Relaxed point defects in Ru3SeS5 (P212121)

Each is one defect in a periodic cell, named by the atoms that it adds and removes. Nearby atoms may have rearranged, and its site needn't be the most stable one. Unless it was free, the lattice is the bulk crystal's, which may come from another functional.

S in place of one Ru atom (Ru47S81Se16, charge +3, atomic moments summing to 0.9 μB), loosely relaxed in r2SCAN:
144
Lattice="0 11.3826 0 -11.3819 5.6913 0 0 0 17.0771" pbc="T T T"
Ru -11.352 5.683 0.049
Ru -5.663 5.684 0.051
Ru -11.353 11.377 0.053
Ru -5.662 11.376 0.053
S -0.629 2.232 0.605
S -7.871 5.042 0.614
S -2.188 5.041 0.626
S -6.319 7.912 0.626
S -0.632 7.904 0.62
S -7.875 10.732 0.621
S -2.193 10.73 0.614
S -6.319 13.599 0.628
Se -3.503 2.184 2.158
S -5.051 5.03 2.224
Se -9.185 7.881 2.153
Se -3.499 7.87 2.159
S -10.736 10.728 2.224
S -5.057 10.72 2.227
Se -9.181 13.552 2.156
S -10.741 16.403 2.226
Ru -8.538 5.636 2.845
Ru -2.836 5.643 2.849
Ru -8.52 11.324 2.846
Ru -2.823 11.332 2.845
Ru -0.041 2.842 2.858
Ru -5.72 8.533 2.858
Ru -0.029 8.528 2.862
Ru -5.722 14.226 2.856
S -0.691 0.685 3.332
S -2.202 3.492 3.519
S -6.308 6.306 3.469
S -0.638 6.297 3.474
S -7.874 9.174 3.52
S -2.186 9.168 3.516
S -6.319 12 3.479
S -7.873 14.852 3.513
S -9.061 6.37 4.93
S -5.065 3.467 5.044
S -3.516 6.327 5.003
S -10.751 9.153 5.041
S -5.054 9.151 5.042
S -9.177 11.985 5.003
S -3.494 12.028 4.994
S -10.691 14.687 4.994
Ru -2.855 2.795 5.69
S -11.368 5.71 5.667
Ru -5.662 5.69 5.674
Ru -8.559 8.468 5.685
Ru -2.847 8.492 5.679
Ru -11.347 11.375 5.674
Ru -5.645 11.382 5.677
Ru -8.555 14.165 5.681
S -6.331 7.88 6.307
S -0.637 7.866 6.306
S -6.325 13.566 6.307
S -0.715 2.336 6.36
Se -7.899 5.009 6.373
Se -2.209 5.052 6.364
Se -7.873 10.711 6.364
Se -2.297 10.684 6.417
S -3.512 2.202 7.919
S -5.07 5.061 7.904
S -9.196 7.882 7.911
S -3.507 7.879 7.909
S -10.75 10.757 7.908
S -5.074 10.754 7.915
S -9.185 13.56 7.909
S -10.717 16.385 8.058
Ru -0.028 2.836 8.477
Ru -5.716 8.527 8.483
Ru -0.018 8.526 8.486
Ru -5.717 14.219 8.484
Ru -8.573 5.695 8.602
Ru -2.874 5.702 8.599
Ru -8.559 11.383 8.595
Ru -2.853 11.396 8.602
S -0.656 0.655 9.199
S -2.217 3.483 9.193
S -6.344 6.346 9.179
S -0.661 6.335 9.185
S -7.897 9.164 9.187
S -2.212 9.155 9.196
S -6.348 12.036 9.182
S -7.898 14.852 9.189
Se -5.042 3.516 10.72
Se -10.728 9.209 10.726
Se -5.041 9.203 10.722
Se -10.733 14.884 10.745
S -9.168 6.354 10.795
S -3.486 6.353 10.785
S -9.173 12.044 10.781
S -3.491 12.043 10.792
Ru -0.014 0.057 11.402
Ru -2.812 2.851 11.4
Ru -5.704 5.748 11.386
Ru -0.013 5.747 11.389
Ru -8.499 8.541 11.399
Ru -2.812 8.54 11.403
Ru -5.702 11.439 11.388
Ru -8.499 14.23 11.401
S -7.897 5.074 12.028
S -2.21 5.074 12.028
S -7.9 10.766 12.024
S -2.208 10.763 12.03
S -0.66 2.213 12.071
S -6.348 7.903 12.071
S -0.663 7.895 12.078
S -6.347 13.593 12.07
S -5.035 5.06 13.546
S -10.723 10.751 13.549
S -5.035 10.751 13.548
S -3.483 2.229 13.594
S -9.172 7.92 13.592
S -3.484 7.92 13.594
S -9.171 13.61 13.592
S -10.722 16.44 13.554
Ru -5.676 2.905 14.222
Ru -8.566 5.695 14.215
Ru -2.878 5.695 14.214
Ru -11.367 8.597 14.22
Ru -5.676 8.596 14.222
Ru -8.565 11.386 14.212
Ru -2.877 11.386 14.213
Ru -11.366 14.285 14.227
S -2.2 3.512 14.834
S -7.888 9.202 14.832
S -2.2 9.201 14.834
S -7.889 14.892 14.834
Se -0.646 0.672 14.894
Se -6.334 6.364 14.895
Se -0.646 6.361 14.895
Se -6.335 12.055 14.896
S -5.029 3.504 16.43
S -9.163 6.326 16.43
S -3.472 6.323 16.433
S -10.715 9.199 16.427
S -5.028 9.194 16.431
S -9.162 12.015 16.428
S -3.474 12.016 16.429
S -10.715 14.885 16.432
Ru -2.82 2.859 17.014
Ru -8.509 8.549 17.011
Ru -2.819 8.548 17.016
Ru -8.508 14.239 17.015

S in place of one Ru atom (Ru47S81Se16, charge +5, atomic moments summing to 0.9 μB), loosely relaxed in r2SCAN:
144
Lattice="0 11.3826 0 -11.3819 5.6913 0 0 0 17.0771" pbc="T T T"
Ru -5.664 5.683 0.049
Ru -11.349 5.686 0.052
Ru -11.353 11.379 0.052
Ru -5.661 11.377 0.054
S -0.63 2.236 0.6
S -7.868 5.047 0.609
S -2.19 5.043 0.625
S -6.317 7.915 0.623
S -0.63 7.901 0.615
S -7.875 10.734 0.62
S -2.194 10.728 0.611
S -6.32 13.601 0.625
Se -3.507 2.191 2.159
S -5.054 5.032 2.223
Se -9.186 7.883 2.151
Se -3.5 7.871 2.159
S -10.738 10.733 2.22
S -5.06 10.724 2.223
Se -9.179 13.552 2.153
S -10.737 16.398 2.227
Ru -8.547 5.635 2.844
Ru -8.523 11.323 2.849
Ru -0.042 2.837 2.869
Ru -2.837 5.644 2.85
Ru -5.72 8.536 2.856
Ru -0.027 8.538 2.865
Ru -2.813 11.339 2.856
Ru -5.725 14.228 2.855
S -0.71 0.705 3.292
S -2.206 3.495 3.521
S -6.303 6.309 3.468
S -0.641 6.295 3.473
S -7.875 9.172 3.517
S -2.187 9.167 3.519
S -6.32 12.004 3.477
S -7.874 14.853 3.509
S -9.052 6.378 4.92
S -5.066 3.464 5.043
S -3.517 6.326 5.006
S -10.749 9.157 5.048
S -5.057 9.15 5.039
S -9.177 11.983 5.002
S -3.502 12.022 4.997
S -10.681 14.675 4.984
Ru -2.847 2.787 5.689
S -11.376 5.709 5.672
Ru -5.659 5.688 5.672
Ru -8.564 8.465 5.684
Ru -2.842 8.493 5.679
Ru -11.347 11.373 5.674
Ru -5.646 11.383 5.677
Ru -8.563 14.172 5.682
S -6.327 7.881 6.307
S -0.64 7.855 6.297
S -6.322 13.568 6.306
S -0.726 2.347 6.373
Se -7.892 5.016 6.367
Se -2.209 5.054 6.365
Se -7.872 10.712 6.36
Se -2.298 10.679 6.424
S -3.51 2.2 7.923
S -5.069 5.058 7.905
S -9.194 7.886 7.912
S -3.507 7.881 7.913
S -10.746 10.76 7.91
S -5.077 10.752 7.915
S -9.179 13.559 7.907
S -10.696 16.361 8.108
Ru -0.03 2.829 8.475
Ru -5.719 8.526 8.481
Ru -0.019 8.536 8.472
Ru -5.714 14.217 8.484
Ru -8.585 5.691 8.591
Ru -2.871 5.701 8.598
Ru -8.557 11.383 8.594
Ru -2.847 11.397 8.604
S -0.66 0.661 9.203
S -2.219 3.482 9.196
S -6.34 6.343 9.182
S -0.66 6.332 9.189
S -7.896 9.163 9.186
S -2.213 9.152 9.199
S -6.345 12.034 9.183
S -7.893 14.843 9.186
Se -5.041 3.513 10.722
Se -10.728 9.211 10.731
Se -5.042 9.202 10.722
S -9.165 6.356 10.798
S -3.486 6.354 10.787
S -9.173 12.044 10.781
S -3.494 12.04 10.796
Se -10.735 14.878 10.753
Ru -0.016 0.055 11.403
Ru -2.809 2.849 11.401
Ru -5.705 5.748 11.384
Ru -0.015 5.744 11.387
Ru -8.499 8.539 11.394
Ru -2.811 8.538 11.405
Ru -5.703 11.438 11.388
Ru -8.5 14.23 11.396
S -7.897 5.074 12.025
S -2.213 5.072 12.028
S -7.902 10.764 12.023
S -2.21 10.76 12.032
S -0.658 2.212 12.075
S -6.346 7.904 12.073
S -0.665 7.891 12.079
S -6.346 13.593 12.07
S -5.036 5.059 13.545
S -10.724 10.753 13.547
S -5.035 10.751 13.549
S -3.482 2.229 13.597
S -9.17 7.921 13.592
S -3.485 7.92 13.596
S -9.169 13.611 13.591
S -10.723 16.44 13.554
Ru -5.676 2.905 14.222
Ru -8.57 5.695 14.211
Ru -2.878 5.695 14.211
Ru -11.364 8.597 14.225
Ru -5.676 8.596 14.221
Ru -8.568 11.384 14.216
Ru -2.876 11.383 14.217
Ru -11.367 14.286 14.224
S -2.202 3.51 14.834
S -7.886 9.2 14.832
S -2.201 9.199 14.834
S -7.889 14.892 14.831
Se -0.647 0.673 14.895
Se -6.335 6.363 14.892
Se -0.647 6.361 14.895
Se -6.334 12.056 14.895
S -5.029 3.503 16.431
S -9.16 6.331 16.428
S -3.472 6.325 16.432
S -10.714 9.201 16.429
S -5.029 9.192 16.43
S -9.162 12.017 16.428
S -3.474 12.016 16.433
S -10.715 14.886 16.43
Ru -2.818 2.859 17.016
Ru -2.817 8.548 17.02
Ru -8.511 8.553 17.013
Ru -8.51 14.241 17.013
